Relaxed crystal structures

ThPd3 (P63/mmc), relaxed in r2SCAN:
{"group": "P6_3/mmc", "cell": {"a": 5.834, "c": 5.041}, "sites": [["Th", "2c", "1/3", "2/3", 0.25], ["Pd", "6h", 0.8396, 0.6792, 0.25]]}
